Relaxed structures: amorphous Hf59Ta34Ge7 oxide

A learned potential made each cell by melting and quenching, and DFT then relaxed it at 0 K.

A cell of the glass, with its volume free (Ge2Hf19O67Ta10), relaxed in r2SCAN+rVV10:
98
Lattice="10.8711 0 0 0 10.8711 0 0 0 10.8711" pbc="T T T"
Ge 2.616 3.013 0.008
O 0.961 3.559 0.082
O 10.242 6.043 0.3
O 3.772 6.99 0.397
O 6.552 7.115 0.397
O 1.295 8.529 0.363
Ta 4.884 0.258 0.5
O 9.41 9.906 0.5
O 6.157 9.578 0.557
O 3.494 9.639 0.674
O 3.371 1.569 0.783
Hf 5.226 5.591 0.81
O 3.778 4.061 0.948
Ta 2.474 7.802 1.564
O 8.372 1.699 1.807
O 5.651 1.541 1.865
O 0.602 0.279 1.985
O 6.319 4.259 2.098
Hf 9.451 0.066 2.204
O 1.551 6.272 2.224
Ta 9.985 6.379 2.176
O 8.116 6.774 2.18
Hf 6.576 8.421 2.212
O 1.867 2.867 2.421
O 5.362 6.756 2.511
Hf 3.987 2.698 2.608
Ta 7.087 2.509 2.92
O 10.397 4.737 2.925
O 8.249 9.544 3.024
O 5.209 9.851 3.064
O 10.412 7.893 3.195
O 2.742 8.795 3.18
O 3.251 0.916 3.324
Ta 1.261 1.267 3.433
Hf 6.835 5.723 3.612
Hf 1.455 4.591 3.66
O 10.156 1.12 3.864
O 3.492 4.117 3.963
O 5.448 2.591 4.072
O 7.853 3.923 4.136
O 6.855 7.825 4.254
Ta 3.776 10.036 4.253
O 7.507 1.279 4.4
O 8.751 6.138 4.439
O 1.015 2.808 4.665
Hf 8.904 8.256 4.652
O 1.694 10.752 4.868
O 2.267 5.875 5.019
O 5.464 5.871 5.021
Ge 9.087 4.665 5.453
O 4.437 8.81 5.535
O 9.881 9.945 5.527
Hf 9.186 1.014 5.647
O 0.05 4.915 5.676
O 4.349 0.564 5.752
Hf 5.942 1.75 5.86
Hf 3.894 4.759 5.934
O 9.427 2.996 6.057
O 10.14 7.442 6.091
Hf 5.835 7.633 6.145
O 1.722 8.435 6.171
Hf 1.073 6.583 6.514
O 7.725 8.295 6.51
Ta 0.832 10.014 6.511
O 2.771 2.965 6.639
O 5.67 3.687 6.583
Hf 0.654 3.042 6.691
O 0.086 1.101 6.78
O 7.598 0.959 6.904
O 8.228 5.372 6.851
O 5.016 6.092 7.283
O 2.659 5.656 7.441
Hf 3.483 1.378 7.836
Hf 9.119 7.508 7.837
O 2.168 10.664 7.785
O 5.422 1.566 7.901
Hf 6.622 4.944 8.081
O 10.613 9.289 8.059
O 0.169 3.849 8.414
O 10.809 6.449 8.39
O 5.219 8.213 8.458
Hf 7.26 1.637 8.826
O 7.526 6.67 8.828
Hf 3.737 6.598 8.906
O 2.556 8.245 8.895
O 7.415 3.514 9.132
O 8.407 9.072 9.111
O 9.146 1.037 9.246
O 2.979 2.7 9.221
O 3.915 0.105 9.583
Ta 9.921 10.312 9.634
O 5.223 5.323 9.668
Hf 6.658 8.32 9.749
Ta 0.449 5.093 9.838
O 2.154 5.668 9.905
Ta 2.379 9.769 9.902
O 0.833 -0.001 10.017
O 6.264 0.904 10.313

A cell of the glass, with its volume free (Ge2Hf18O70Ta12), relaxed in r2SCAN+rVV10:
102
Lattice="10.9067 0 0 0 10.9067 0 0 0 10.9067" pbc="T T T"
O 3.451 5.606 0.093
O 10.73 3.716 0.217
Ta 8.131 9.842 0.209
O 6.217 6.036 0.383
Hf 6.266 2.225 0.635
O 9.932 9.371 0.614
O 1.829 9.77 0.583
O 7.772 3.654 0.914
Ge 0.562 8.518 0.9
O 0.706 1.135 0.962
Ta 4.669 6.826 0.961
O 5.141 0.655 1.259
O 4.357 2.995 1.417
O 5.003 8.678 1.425
Ta 3.848 10.166 1.409
Ta 0.149 2.756 1.732
O 7.423 10.182 1.98
O 9.328 1.705 2.214
O 0.435 7.653 2.384
O 2.893 0.591 2.535
O 1.56 3.661 2.559
O 6.533 2.294 2.681
O 4.091 6.42 2.666
O 9.976 4.073 2.921
O 2.906 8.984 2.858
Hf 8.015 3.626 3.078
Hf 4.572 1.786 3.197
Ge 9.917 0.574 3.417
O 0.07 10.067 3.37
O 5.221 10.562 3.521
O 8.629 8.44 3.631
O 7.334 5.397 3.683
Ta 6.942 9.505 3.69
O 4.317 3.604 4.02
O 5.94 7.899 3.98
O 0.278 1.654 4.09
Ta 10.42 8.075 4.123
Hf 2.051 10.382 4.137
Hf 0.607 4.62 4.194
Hf 3.384 7.478 4.211
O 8.464 0.14 4.285
O 2.262 5.784 4.476
O 10.397 6.282 4.479
O 3.273 0.975 4.935
O 8.24 3.036 4.984
O 1.461 8.349 4.954
Ta 6.626 6.329 5.132
O 5.703 1.571 5.156
O 3.674 9.297 5.302
O 4.702 6.148 5.391
O 1.861 3.459 5.497
Ta 3.572 4.435 5.481
O 6.578 10.074 5.568
Ta 4.748 10.831 5.665
Hf 7.589 1.301 5.76
O 10.541 4.168 6.047
O 10.111 8.769 5.952
O 7.627 7.566 6.055
O 1.152 10.734 6.099
Hf 0.63 1.774 6.181
O 7.058 4.933 6.478
O 9.618 1.857 6.785
O 4.477 3.442 6.801
Hf 8.822 3.863 7.114
O 2.803 5.398 7.103
Hf 1.165 8.894 7.112
O 8.233 10.869 7.118
Hf 8.535 8.915 7.302
O 7.207 2.419 7.539
Hf 1.097 4.48 7.625
O 4.596 10.833 7.551
O 3.132 8.131 7.721
O 1.22 2.532 7.849
O 1.011 6.788 7.967
Hf 5.863 3.948 8.09
O 5.962 8.603 8.342
O 10.447 8.792 8.345
O 10.099 5.153 8.428
O 5.012 5.771 8.556
O 8.45 7.307 8.563
Ta 4.234 9.352 8.745
O 1.995 10.123 8.663
Hf 8.769 1.031 8.753
Hf 3.048 6.362 8.946
O 9.131 2.991 9.022
O 7.437 4.942 9.067
Ta 10.336 6.999 9.169
O 8.427 9.932 9.238
O 10.641 0.646 9.376
O 2.071 4.581 9.389
Hf 6.609 6.906 9.417
O 5.228 3.119 9.873
Ta 1.404 0.388 10.132
O 2.557 1.836 10.138
O 4.245 7.736 10.057
Hf 8.97 4.433 10.405
O 0.921 7.484 10.419
O 3.995 10.319 10.356
O 7.58 0.924 10.583
Hf 3.408 3.55 10.7
O 9.471 6.326 10.739
O 7.177 8.338 10.821

A cell of the glass, with its volume free (Ge3Hf19O69Ta10), relaxed in r2SCAN+rVV10:
101
Lattice="11.0897 0 0 0 11.0897 0 0 0 11.0897" pbc="T T T"
Hf 6.126 2.656 0.009
O 2.833 8.129 0.019
O 10.99 9.714 0.045
Hf 7.391 6.575 0.125
Ta 1.36 6.83 0.071
O 7.835 8.556 0.221
O 0.972 1.301 0.256
O 9.086 5.709 0.5
O 6.78 4.6 0.629
O 5.232 9.118 0.583
Hf 3.053 1.888 0.692
O 10.687 3.378 0.801
O 6.695 0.471 0.895
O 3.266 11.038 0.987
O 2.311 5.587 1.069
Hf 8.756 3.897 1.254
O 0.195 7.472 1.288
O 4.498 3.165 1.447
Hf 4.412 7.442 1.529
O 9.433 0.02 1.864
Hf 10.534 9.281 2.006
Hf 11.073 1.603 2.129
O 6.916 2.694 2.052
O 1.802 2.866 2.126
O 6.518 6.828 2.154
O 0.738 10.8 2.528
Hf 7.819 0.929 2.604
Hf 5.997 4.54 2.587
O 9.307 2.398 2.655
O 4.228 5.555 2.718
O 2.861 7.933 2.826
O 8.818 8.496 2.768
Ta 2.586 4.492 2.869
O 8.139 4.861 3.11
O 5.199 8.595 3.149
Ta 7.135 8.357 3.513
O 1.36 5.595 3.681
O 7.042 10.376 3.783
O 0.27 8.78 3.866
O 0.135 1.472 4.141
O 2.793 10.374 4.229
Ta 3.659 8.797 4.302
O 2.92 3.449 4.427
O 4.663 1.333 4.529
O 5.754 4.154 4.48
O 7.801 1.542 4.634
Ge 9.064 5.027 4.596
Hf 0.848 10.714 4.582
O 9.925 6.515 4.79
Hf 0.703 7.097 4.851
O 10.109 3.736 5.02
O 7.213 7.514 5.115
Hf 9.62 1.858 5.394
Hf 6.208 0.533 5.451
O 2.807 7.667 5.604
O 5.042 9.635 5.575
O 10.073 10.798 5.638
Ta 3.279 1.991 5.672
O 1.789 0.953 5.944
O 7.932 5.01 5.988
Ge 6.333 4.155 6.085
O 0.643 8.823 6.43
O 6.183 2.538 6.706
O 0.96 6.197 6.759
Ge 10.166 9.553 6.913
O 4.452 0.636 7.064
O 5.817 5.452 7.126
O 8.858 8.472 7.119
O 6.884 10.744 7.135
O 9.06 1.962 7.234
O 3.489 3.111 7.165
Hf 7.672 6.86 7.188
Ta 5.319 9.694 7.505
Hf 2.279 7.754 7.644
O 6.014 8 7.686
O 9.397 5.991 8.004
O 3.537 9.178 8.215
Ta 0.037 5.661 8.327
Hf 4.777 2.164 8.397
O 0.179 3.777 8.358
O 10.562 10.436 8.352
O 3.313 6.342 8.488
Hf 8.506 1.475 9.039
Hf 5.121 5.793 9.061
O 6.579 1.782 9.213
O 7.148 6.381 9.216
O 0.875 7.379 9.155
O 5.505 10.231 9.461
O 2.1 10.801 9.511
O 10.505 1.665 9.589
O 5.204 3.894 9.56
O 8.28 10.744 9.782
Ta 0.34 11.008 9.94
O 2.345 3.121 10.243
Ta 0.521 3.205 10.215
O 4.411 1.489 10.313
O 0.461 5.253 10.275
Hf 3.669 9.939 10.536
O 8.253 2.662 10.772
Ta 6.873 10.068 10.835
O 5.158 6.514 10.951

A cell of the glass, with its volume free (Ge2Hf19O67Ta10), relaxed in r2SCAN+rVV10:
98
Lattice="10.6401 0 0 0 10.6401 0 0 0 10.6401" pbc="T T T"
O 8.266 1.268 0.187
Hf 0.321 4.42 0.23
Hf 3.873 0.959 0.284
Ta 0.575 8.423 0.303
O 5.293 7.075 0.519
O 0.097 6.596 0.559
O 0.21 2.43 0.671
Ta 3.571 6.292 0.69
O 2.473 8.011 0.667
O 7.446 9.113 0.726
O 10.211 10.111 0.706
Ta 6.914 2.388 0.774
O 2.101 10.521 0.968
O 4.541 9.792 1.056
O 2.054 4.966 1.167
O 2.798 2.244 1.629
O 5.319 1.687 1.69
Ta 1.116 1.3 1.903
O 9.867 4.5 1.902
O 8.541 6.917 2.117
O 4.333 5.044 2.168
O 0.649 8.433 2.324
Ge 7.777 8.426 2.343
Hf 2.913 9.189 2.417
O 3.687 7.311 2.553
O 7.532 2.569 2.652
Hf 10.338 6.338 2.736
O 10.1 0.978 2.981
Hf 2.658 4.073 3.004
O 6.267 8.053 3.121
Hf 9.59 2.915 3.225
O 8.795 9.469 3.225
O 0.999 2.92 3.278
Ta 5.337 6.398 3.251
O 1.678 0.071 3.511
O 6.512 4.945 3.471
Hf 5.546 1.433 3.629
O 1.52 5.846 3.609
O 4.209 10.461 3.629
O 4.016 2.755 3.902
Hf 10.574 9.586 3.97
O 6.876 0.068 4.115
O 9.275 4.901 4.238
O 2.153 8.588 4.417
O 10.13 7.538 4.486
O 4.604 6.565 4.933
Hf 7.452 4.104 4.985
O 3.025 4.645 5.038
O 8.861 2.426 5.107
Hf 3.11 10.257 5.328
O 5.945 2.766 5.365
Hf 2.281 6.722 5.362
Ge 6.497 9.897 5.581
O 2.757 1.658 5.742
Ta 4.008 3.221 5.844
O 7.249 5.89 5.773
Hf 9.276 6.352 5.852
O 6.672 8.271 6
O 10.222 10.233 6.009
O 5.058 0.193 6.153
O 0.591 5.679 6.285
O 3.837 8.654 6.298
O 7.477 0.151 6.766
Hf 9.085 1.314 6.782
O 8.957 4.426 6.891
Hf 5.619 6.784 6.873
O 1.331 8.023 6.898
O 4.847 4.547 7.144
O 3.369 6.468 7.175
O 9.302 7.818 7.189
O 2.396 3.649 7.252
O 2.119 10.423 7.3
O 0.312 2.181 7.395
Hf 0.281 4.219 7.588
O 4.237 2.072 7.657
Ta 10.579 9.049 7.686
Ta 2.252 1.626 7.754
O 7.527 2.354 7.941
Hf 5.906 0.926 8.065
Hf 3.122 8.501 8.149
O 6.837 5.942 8.29
O 9.631 0.119 8.487
Ta 3.359 4.997 8.509
O 5.098 7.905 8.527
Hf 7.748 4.319 8.673
O 1.497 4.664 9.162
O 1.325 9.006 9.21
O 6.958 10.096 9.181
O 4.278 10.207 9.156
O 9.676 4.453 9.274
O 2.947 6.691 9.464
O 2.468 1.674 9.569
O 9.641 8.471 9.568
O 5.636 1.731 9.973
O 4.223 4.685 10.103
Ta 8.72 10.143 10.114
Hf 5.615 8.872 10.242
O 7.221 4.003 10.614

A cell of the glass, with its volume free (Ge2Hf18O70Ta12), relaxed in r2SCAN+rVV10:
102
Lattice="11.1278 0 0 0 11.1278 0 0 0 11.1278" pbc="T T T"
O 6.171 3.583 0.004
O 1.833 9.33 0.021
O 6.912 9.429 0.048
O 2.397 1.074 0.445
Hf 9.476 6.57 0.467
O 8.752 4.605 0.635
O 9.857 10.559 0.825
O 0.03 5.444 0.941
O 4.706 7.73 1.016
O 1.531 3.298 1.132
O 4.359 10.314 1.319
Hf 10.383 3.665 1.733
O 2 7.169 1.664
O 8.556 2.376 1.875
O 3.829 4.658 1.942
Ta 1.817 5.332 1.916
O 4.04 1.889 2.179
O 9.224 7.231 2.229
Hf 1.977 1.523 2.42
O 11.048 1.857 2.373
O 1.128 10.714 2.396
Hf 9.452 0.577 2.536
Ta 5.113 8.859 2.534
O 6.804 8.287 2.591
O 6.312 3.508 2.738
O 0.516 4.478 3.154
Ta 4.505 3.33 3.265
O 8.236 10.267 3.405
Ge 7.771 3.063 3.559
O 9.175 4.166 3.581
Hf 8.526 8.276 3.74
O 2.573 2.998 3.828
O 4.391 7.683 3.799
O 5.238 10.453 3.87
O 2.195 5.894 4.055
O 2.499 0.352 4.239
O 8.238 1.457 4.194
O 10.578 8.638 4.249
Ta 0.871 10.161 4.2
O 10.474 0.293 4.255
O 2.012 8.664 4.361
O 4.524 4.763 4.657
O 5.046 1.973 4.755
Hf 0.789 7.196 4.967
Ta 4.173 0.422 5.106
Hf 1.324 3.983 5.063
O 8.452 6.757 5.097
O 7.251 3.756 5.205
Ta 3.942 6.454 5.151
Hf 7.219 10.835 5.196
O 7.13 8.839 5.371
O 0.342 2.419 5.512
Hf 9.06 4.911 5.527
O 11.028 5.413 5.585
Hf 9.847 1.381 6.04
O 0.858 10.505 6.134
O 8.954 10.544 6.117
O 2.449 6.933 6.356
O 5.257 6.869 6.352
O 5.359 10.695 6.399
O 7.464 1.416 6.629
O 9.272 3.242 6.715
O 2.691 4.084 6.658
O 3.197 1.156 6.778
Hf 7.235 7.307 6.79
O 0.291 7.963 6.798
O 7.669 5.281 7.117
Ta 7.239 3.2 7.167
O 2.981 9.468 7.408
Hf 10.116 9.53 7.398
O 5.315 3.113 7.58
O 8.787 8.144 7.644
O 10.598 0.609 7.697
Ge 1.849 8.103 7.712
Ta 3.418 2.835 7.783
Hf 1.495 0.208 7.899
Hf 4.831 9.873 8.227
O 1.585 2.228 8.436
O 6.11 8.265 8.437
O 0.725 9.49 8.67
O 6.456 10.978 8.884
O 7.873 3.181 9.043
O 2.121 7.187 9.133
O 3.589 0.196 9.235
O 9.427 10.083 9.378
O 3.421 3.26 9.689
O 0.713 0.392 9.997
O 4.188 8.985 10.038
Ta 7.746 10.668 10.133
O 4.747 6.13 10.185
Hf 1.098 2.337 10.436
Hf 6.064 7.675 10.408
O 7.768 6.814 10.578
Ta 11.011 9.816 10.644
O 10.626 8.003 10.764
O 10.347 2.774 10.867
Ta 7.943 3.087 10.914
Hf 2.917 7.362 10.936
O 7.762 1.149 11.021
Hf 4.312 4.417 11.026
Ta 3.25 10.591 10.995
O 2.49 5.391 11.125

A cell of the glass, with its volume free (Ge2Hf19O67Ta10), relaxed in r2SCAN+rVV10:
98
Lattice="10.8314 0 0 0 10.8314 0 0 0 10.8314" pbc="T T T"
Hf 8.07 0.539 0.117
O 3.389 2.41 0.173
O 7.781 9.157 0.397
O 10.041 1.646 0.501
Ta 10.617 3.562 0.483
O 10.287 9.906 0.634
O 7.481 5.486 0.898
Hf 1.414 6.559 0.91
O 7.236 2.169 1.117
O 3.169 5.698 1.338
Hf 5.678 5.816 1.533
Hf 3.126 3.623 1.609
O 10.824 5.258 1.566
O 4.301 10.646 1.728
O 1.135 3.089 1.894
O 9.207 3.588 1.866
O 5.963 7.903 1.87
Ta 10.724 0.292 2.032
O 1.726 0.385 1.962
O 8.404 0.15 2.17
O 4.999 4.002 2.277
Hf 7.608 8.935 2.497
O 1.062 7.591 2.563
O 8.979 7.669 2.947
Hf 8.141 2.096 2.977
Ta 3.305 0.421 3.186
O 3.406 2.306 3.233
Hf 10.74 4.053 3.336
O 10.329 1.78 3.412
O 6.828 5.279 3.393
O 10.579 9.829 3.374
O 6.347 1.986 3.9
Ta 10.583 7.988 3.934
O 1.622 5.083 3.974
O 6.857 9.505 4.162
Hf 5.248 3.679 4.273
O 4.374 5.514 4.323
O 9.902 5.827 4.301
O 8.837 3.536 4.36
O 2.265 10.148 4.438
O 4.555 0.098 4.613
O 8.413 0.952 4.811
Ta 7.954 5.432 4.862
Ta 2.836 6.234 5.021
Hf 6.498 0.255 5.225
O 1 7.172 5.286
O 3.598 7.964 5.264
O 0.295 3.454 5.427
O 7.353 7.059 5.503
Ta 9.859 1.952 5.584
O 9.829 8.636 5.617
O 4.058 3.032 5.728
O 6.692 4.214 5.783
Hf 0.248 5.396 6.043
Ta 3.384 9.753 6
O 10.673 0.518 6.449
O 2.333 5.381 6.613
O 5.295 9.74 6.637
O 2.952 0.719 6.691
O 9.11 5.359 6.693
O 7.659 10.159 6.835
O 6.087 1.56 6.873
O 8.889 2.591 7.023
Hf 6.702 8.169 7.052
Hf 9.675 9.798 7.165
Ta 3.76 2.245 7.383
Hf 7.064 3.225 7.556
O 5.566 6.646 7.634
O 2.591 9.037 7.595
O 2.24 3.112 8.129
O 5.043 3.723 8.112
O 0.32 5.42 8.126
O 8.545 7.792 8.179
Hf 6.427 0.166 8.459
O 0.104 9.229 8.634
Ge 1.867 4.734 8.681
Hf 9.158 5.833 8.716
O 4.544 1.015 8.775
O 7.266 4.893 8.832
O 6.276 8.989 8.889
Ta 5.104 5.475 9.029
O 3.24 5.713 9.087
O 8.602 10.525 9.151
O 7.313 2.032 9.293
Ge 2.001 9.261 9.268
O 1.962 0.098 9.831
O 9.368 4.063 9.932
Hf 9.533 8.721 10.057
O 3.802 9.253 10.168
O 9.871 6.81 10.3
O 1.537 7.923 10.329
O 1.307 4.491 10.39
O 5.412 6.81 10.43
O 6.045 0.066 10.571
Hf 3.752 0.525 10.607
O 5.451 4.36 10.67
Hf 7.397 3.794 10.773
Hf 5.62 8.781 10.774
